Relaxed structures: Pm-3m SrTiO3(100) on C2/m As2Te3(100)

5 cells of SrTiO3(100) on 2 of As2Te3(100), with [010] along [010]; the film is strained by +3.1% and +2.7% in the plane and −1.4% along its normal. The learned potential PET-MAD placed the film on the substrate, for up to three pairs of terminations. DFT then relaxed up to 6 Å on each side of the interface, with the rest of the substrate held and the rest of the film rigid, and the same atoms of each slab alone.

The interface (32 As, 75 O, 25 Sr, 48 Te and 25 Ti atoms), relaxed in r2SCAN+rVV10:
205
Lattice="4.0217 0 0 0 20.045 0 0 0 61.44" pbc="T T F"
Te 2.009 5.13 6.685
Te 2.009 15.152 6.685
As 4.021 6.503 7.885
As 4.021 16.526 7.885
Te 4.013 1.828 8.099
Te 4.013 11.85 8.099
As 2.002 3.485 9.225
As 2.002 13.507 9.225
Te 2.004 8.779 9.532
Te 2.004 18.802 9.532
Te 4.019 5.363 10.249
Te 4.019 15.385 10.249
As 4.012 0.605 10.56
As 4.012 10.628 10.56
Te 2.004 2.265 11.68
Te 2.004 12.288 11.68
As 2.011 7.554 11.855
As 2.011 17.576 11.855
Te 0 8.959 13.062
Te 0 18.982 13.062
Te 0 4.615 14.054
Te 0 14.637 14.054
As 2.011 6.02 15.261
As 2.011 16.042 15.261
Te 2.011 1.298 15.437
Te 2.011 11.32 15.437
As 0 2.949 16.546
As 0 12.971 16.546
Te 0 8.182 16.816
Te 0 18.204 16.816
Te 2.011 4.8 17.603
Te 2.011 14.823 17.603
As 2.011 0.011 17.873
As 2.011 10.034 17.873
Te 0 1.662 18.982
Te 0 11.685 18.982
As 0 6.962 19.158
As 0 16.985 19.158
Te 2.011 8.367 20.365
Te 2.011 18.39 20.365
Te 2.011 4.023 21.357
Te 2.011 14.046 21.357
As 0 5.428 22.564
As 0 15.45 22.564
Te 0 0.706 22.74
Te 0 10.728 22.74
As 2.011 2.357 23.849
As 2.011 12.379 23.849
Te 2.011 7.59 24.119
Te 2.011 17.612 24.119
Te 0 4.208 24.906
Te 0 14.231 24.906
As 0 9.442 25.176
As 0 19.464 25.176
Te 2.011 1.07 26.285
Te 2.011 11.093 26.285
As 2.011 6.37 26.461
As 2.011 16.393 26.461
Te 0 7.775 27.668
Te 0 17.798 27.668
Te 0 3.431 28.66
Te 0 13.454 28.66
Te 2.01 0.188 29.923
As 2.018 4.839 29.865
As 2.011 14.857 29.872
Te 2 10.141 30.127
As 0.041 1.803 31.096
As 0.001 11.811 31.217
Te 0.038 17.077 31.331
Te 3.987 7.066 31.381
Te 1.994 3.584 32.176
Te 2.015 13.668 32.225
As 2.038 18.949 32.351
As 1.948 8.853 32.523
Te 0.034 0.497 33.552
As 4.019 5.771 33.661
Te 3.992 10.534 33.651
As 0.103 15.91 33.683
Te 2.114 17.393 34.785
Te 1.983 7.001 35.036
O 3.095 3.124 37.511
O 3.208 7.209 37.495
O 3.087 11.174 37.517
O 3.115 15.101 37.533
O 3.098 19.199 37.517
Sr 0.905 1.018 37.698
Sr 0.911 5.005 37.737
Sr 0.921 9.12 37.737
Sr 0.906 13.069 37.718
Sr 0.874 17.048 37.82
O 3.014 1.109 39.435
Ti 2.939 3.021 39.367
O 1.042 3.083 39.426
O 3.025 5.135 39.398
O 1.081 7.113 39.406
Ti 2.954 7.06 39.379
O 3.026 9.143 39.432
O 1.04 11.123 39.43
Ti 2.939 11.07 39.379
Ti 2.93 15.039 39.391
O 1.038 15.098 39.448
O 2.989 17.145 39.43
O 1.034 19.132 39.429
Ti 2.923 19.08 39.378
O 3.016 13.128 39.459
O 3.088 7.128 41.339
Sr 0.983 1.074 41.405
O 3.062 3.135 41.351
Sr 0.991 5.073 41.403
Sr 0.99 9.104 41.407
O 3.061 11.132 41.36
Sr 0.984 13.096 41.415
O 3.065 15.151 41.36
Sr 0.99 17.108 41.425
O 3.059 19.157 41.354
O 3.038 1.099 43.259
O 1.027 3.104 43.259
Ti 3.038 3.104 43.259
O 3.038 5.108 43.259
O 1.027 7.113 43.259
Ti 3.038 7.113 43.259
O 3.038 9.117 43.259
O 1.027 11.122 43.259
Ti 3.038 11.122 43.259
O 3.038 13.126 43.259
O 1.027 15.131 43.259
Ti 3.038 15.131 43.259
O 3.038 17.135 43.259
O 1.027 19.14 43.259
Ti 3.038 19.14 43.259
Sr 1.027 1.099 45.183
O 3.038 3.104 45.183
Sr 1.027 5.108 45.183
O 3.038 7.113 45.183
Sr 1.027 9.117 45.183
O 3.038 11.122 45.183
Sr 1.027 13.126 45.183
O 3.038 15.131 45.183
Sr 1.027 17.135 45.183
O 3.038 19.14 45.183
O 3.038 1.099 47.107
O 1.027 3.104 47.107
Ti 3.038 3.104 47.107
O 3.038 5.108 47.107
O 1.027 7.113 47.107
Ti 3.038 7.113 47.107
O 3.038 9.117 47.107
O 1.027 11.122 47.107
Ti 3.038 11.122 47.107
O 3.038 13.126 47.107
O 1.027 15.131 47.107
Ti 3.038 15.131 47.107
O 3.038 17.135 47.107
O 1.027 19.14 47.107
Ti 3.038 19.14 47.107
Sr 1.027 1.099 49.031
O 3.038 3.104 49.031
Sr 1.027 5.108 49.031
O 3.038 7.113 49.031
Sr 1.027 9.117 49.031
O 3.038 11.122 49.031
Sr 1.027 13.126 49.031
O 3.038 15.131 49.031
Sr 1.027 17.135 49.031
O 3.038 19.14 49.031
O 3.062 1.143 50.943
Ti 2.928 3.009 50.928
O 1.082 3.119 50.944
O 3.062 5.152 50.943
Ti 2.928 7.018 50.928
O 1.082 7.128 50.944
O 3.062 9.161 50.943
Ti 2.928 11.027 50.928
O 1.082 11.137 50.944
O 3.062 13.17 50.943
Ti 2.928 15.036 50.928
O 1.082 15.146 50.944
O 3.062 17.179 50.943
Ti 2.928 19.045 50.928
O 1.082 19.155 50.944
O 3.09 3.145 52.866
O 3.09 7.154 52.866
O 3.09 11.163 52.866
O 3.09 15.172 52.866
O 3.09 19.181 52.866
Sr 0.942 1.036 52.989
Sr 0.942 5.045 52.989
Sr 0.942 9.053 52.989
Sr 0.942 13.062 52.989
Sr 0.942 17.072 52.989
Ti 2.925 3.005 54.679
Ti 2.925 7.013 54.679
Ti 2.925 11.022 54.679
Ti 2.925 15.031 54.679
Ti 2.925 19.04 54.679
O 3.07 1.175 54.764
O 1.112 3.132 54.75
O 3.07 5.184 54.764
O 1.112 7.141 54.75
O 3.07 9.193 54.764
O 1.112 11.15 54.75
O 3.07 13.202 54.764
O 1.112 15.159 54.75
O 3.07 17.211 54.764
O 1.112 19.168 54.75

The strained slab of Pm-3m SrTiO3(100) alone (75 O, 25 Sr and 25 Ti atoms), relaxed in r2SCAN+rVV10:
125
Lattice="4.0217 0 0 0 20.045 0 0 0 30.72" pbc="T T F"
O 3.095 3.151 6.729
O 3.094 7.16 6.729
O 3.095 11.169 6.729
O 3.095 15.178 6.729
O 3.095 19.187 6.729
Sr 0.927 1.03 6.977
Sr 0.927 5.04 6.977
Sr 0.927 9.049 6.977
Sr 0.928 13.057 6.977
Sr 0.927 17.067 6.977
O 3.019 1.117 8.647
Ti 2.946 3.037 8.594
O 1.044 3.092 8.645
O 3.019 5.126 8.646
Ti 2.946 7.046 8.594
O 1.044 7.101 8.645
O 3.019 9.135 8.646
O 1.044 11.11 8.644
Ti 2.946 11.055 8.594
O 3.019 13.144 8.646
O 1.044 15.119 8.645
Ti 2.946 15.064 8.594
O 3.019 17.153 8.646
O 1.044 19.128 8.644
Ti 2.946 19.073 8.594
Sr 0.991 1.078 10.637
O 3.063 3.129 10.571
Sr 0.991 5.087 10.637
O 3.062 7.138 10.571
Sr 0.991 9.096 10.637
O 3.063 11.147 10.571
Sr 0.991 13.105 10.637
O 3.063 15.156 10.571
Sr 0.991 17.114 10.637
O 3.062 19.165 10.571
O 3.038 1.106 12.48
O 1.027 3.11 12.48
Ti 3.038 3.11 12.48
O 3.038 5.115 12.48
O 1.027 7.119 12.48
Ti 3.038 7.119 12.48
O 3.038 9.124 12.48
O 1.027 11.128 12.48
Ti 3.038 11.128 12.48
O 3.038 13.133 12.48
O 1.027 15.137 12.48
Ti 3.038 15.137 12.48
O 3.038 17.142 12.48
O 1.027 19.146 12.48
Ti 3.038 19.146 12.48
Sr 1.027 1.106 14.404
O 3.038 3.11 14.404
Sr 1.027 5.115 14.404
O 3.038 7.119 14.404
Sr 1.027 9.124 14.404
O 3.038 11.128 14.404
Sr 1.027 13.133 14.404
O 3.038 15.137 14.404
Sr 1.027 17.142 14.404
O 3.038 19.146 14.404
O 3.038 1.106 16.328
O 1.027 3.11 16.328
Ti 3.038 3.11 16.328
O 3.038 5.115 16.328
O 1.027 7.119 16.328
Ti 3.038 7.119 16.328
O 3.038 9.124 16.328
O 1.027 11.128 16.328
Ti 3.038 11.128 16.328
O 3.038 13.133 16.328
O 1.027 15.137 16.328
Ti 3.038 15.137 16.328
O 3.038 17.142 16.328
O 1.027 19.146 16.328
Ti 3.038 19.146 16.328
Sr 1.027 1.106 18.252
O 3.038 3.11 18.252
Sr 1.027 5.115 18.252
O 3.038 7.119 18.252
Sr 1.027 9.124 18.252
O 3.038 11.128 18.252
Sr 1.027 13.133 18.252
O 3.038 15.137 18.252
Sr 1.027 17.142 18.252
O 3.038 19.146 18.252
Ti 2.928 3.015 20.149
Ti 2.928 7.024 20.149
Ti 2.928 11.033 20.149
Ti 2.928 15.042 20.149
Ti 2.928 19.051 20.149
O 3.062 1.149 20.164
O 1.082 3.125 20.165
O 3.062 5.158 20.164
O 1.082 7.134 20.165
O 3.062 9.167 20.164
O 1.082 11.143 20.165
O 3.062 13.176 20.164
O 1.082 15.152 20.165
O 3.062 17.185 20.164
O 1.082 19.161 20.165
O 3.09 3.151 22.088
O 3.09 7.16 22.088
O 3.09 11.169 22.088
O 3.09 15.178 22.088
O 3.09 19.187 22.088
Sr 0.942 1.042 22.21
Sr 0.942 5.051 22.21
Sr 0.942 9.06 22.21
Sr 0.942 13.069 22.21
Sr 0.942 17.078 22.21
Ti 2.925 3.011 23.9
Ti 2.925 7.02 23.9
Ti 2.925 11.029 23.9
Ti 2.925 15.038 23.9
Ti 2.925 19.047 23.9
O 3.07 1.181 23.985
O 1.112 3.139 23.972
O 3.07 5.19 23.985
O 1.112 7.147 23.972
O 3.07 9.199 23.985
O 1.112 11.156 23.972
O 3.07 13.208 23.985
O 1.112 15.165 23.972
O 3.07 17.217 23.985
O 1.112 19.174 23.972

The strained slab of Pm-3m SrTiO3(100) alone (75 O, 25 Sr and 25 Ti atoms), relaxed in r2SCAN+rVV10:
125
Lattice="4.0217 0 0 0 20.045 0 0 0 30.72" pbc="T T F"
O 2.052 1.724 6.739
O 2.052 5.732 6.739
O 2.052 9.742 6.739
O 2.052 13.751 6.739
O 2.052 17.759 6.739
O 0.09 3.776 6.752
Ti 1.904 3.911 6.815
O 0.09 7.785 6.752
Ti 1.904 7.92 6.815
O 0.09 11.794 6.752
Ti 1.904 11.929 6.815
O 0.09 15.803 6.752
Ti 1.904 15.938 6.815
O 0.09 19.812 6.752
Ti 1.904 19.947 6.815
Sr 3.952 1.869 8.508
Sr 3.952 5.878 8.508
Sr 3.952 9.887 8.508
Sr 3.952 13.896 8.508
Sr 3.952 17.905 8.508
O 2.068 3.76 8.629
O 2.068 7.769 8.629
O 2.068 11.778 8.629
O 2.068 15.787 8.629
O 2.068 19.796 8.629
O 2.037 1.761 10.555
O 0.053 3.793 10.555
Ti 1.908 3.906 10.566
O 2.037 5.77 10.555
O 0.053 7.802 10.555
Ti 1.908 7.915 10.566
O 2.037 9.779 10.555
O 0.053 11.812 10.555
Ti 1.908 11.924 10.566
O 2.037 13.788 10.555
O 0.053 15.82 10.555
Ti 1.908 15.933 10.566
O 2.037 17.797 10.555
O 0.053 19.829 10.555
Ti 1.908 19.942 10.566
Sr 0.004 1.804 12.468
O 2.015 3.808 12.468
Sr 0.004 5.813 12.468
O 2.015 7.817 12.468
Sr 0.004 9.822 12.468
O 2.015 11.826 12.468
Sr 0.004 13.831 12.468
O 2.015 15.835 12.468
Sr 0.004 17.84 12.468
O 2.015 19.844 12.468
O 2.015 1.804 14.392
O 0.004 3.808 14.392
Ti 2.015 3.808 14.392
O 2.015 5.813 14.392
O 0.004 7.817 14.392
Ti 2.015 7.817 14.392
O 2.015 9.822 14.392
O 0.004 11.826 14.392
Ti 2.015 11.826 14.392
O 2.015 13.831 14.392
O 0.004 15.835 14.392
Ti 2.015 15.835 14.392
O 2.015 17.84 14.392
O 0.004 19.844 14.392
Ti 2.015 19.844 14.392
Sr 0.004 1.804 16.316
O 2.015 3.808 16.316
Sr 0.004 5.813 16.316
O 2.015 7.817 16.316
Sr 0.004 9.822 16.316
O 2.015 11.826 16.316
Sr 0.004 13.831 16.316
O 2.015 15.835 16.316
Sr 0.004 17.84 16.316
O 2.015 19.844 16.316
O 2.015 1.804 18.24
O 0.004 3.808 18.24
Ti 2.015 3.808 18.24
O 2.015 5.813 18.24
O 0.004 7.817 18.24
Ti 2.015 7.817 18.24
O 2.015 9.822 18.24
O 0.004 11.826 18.24
Ti 2.015 11.826 18.24
O 2.015 13.831 18.24
O 0.004 15.835 18.24
Ti 2.015 15.835 18.24
O 2.015 17.84 18.24
O 0.004 19.844 18.24
Ti 2.015 19.844 18.24
Sr 0.048 1.829 20.084
O 1.984 3.789 20.144
Sr 0.048 5.838 20.084
O 1.984 7.798 20.144
Sr 0.048 9.847 20.084
O 1.984 11.807 20.144
Sr 0.048 13.856 20.084
O 1.984 15.816 20.144
Sr 0.048 17.865 20.084
O 1.984 19.825 20.144
O 2.044 1.791 22.075
O 4.009 3.825 22.075
Ti 2.119 3.884 22.126
O 2.044 5.8 22.075
O 4.009 7.834 22.075
Ti 2.119 7.893 22.126
O 2.044 9.809 22.075
O 4.009 11.843 22.075
Ti 2.119 11.902 22.126
O 2.044 13.818 22.075
Ti 2.119 15.911 22.126
O 4.009 15.852 22.075
O 2.044 17.827 22.075
Ti 2.119 19.92 22.126
O 4.009 19.861 22.075
Sr 0.127 1.873 23.742
Sr 0.127 5.882 23.742
Sr 0.127 9.891 23.742
Sr 0.127 13.9 23.742
Sr 0.127 17.909 23.742
O 1.946 3.775 23.985
O 1.946 7.784 23.985
O 1.946 11.793 23.985
O 1.946 15.802 23.985
O 1.946 19.811 23.985
